Relaxed surfaces of SnTaS2 (P63/mmc)

Miller indices refer to the conventional cell with roughly a = 3.3 Å, c = 17.3 Å. A slab's termination, or an adsorbate's site, needn't be the most stable one. Unless it was free, the lattice is the bulk crystal's, which may come from another functional.

A (0001) slab (4 S, 2 Sn and 2 Ta atoms), relaxed in PBEsol with the first 3 atoms held:
8
Lattice="3.2919 0 0 -1.646 2.8509 0 0 0 29.5011" pbc="T T F"
Sn 0 0 13.352
S 0 0 16.149
Ta 0 1.901 17.702
S 0 0 7.493
Ta 1.646 0.95 9.032
S 0 0 10.593
S 0 0 19.246
Sn 0 0 21.868
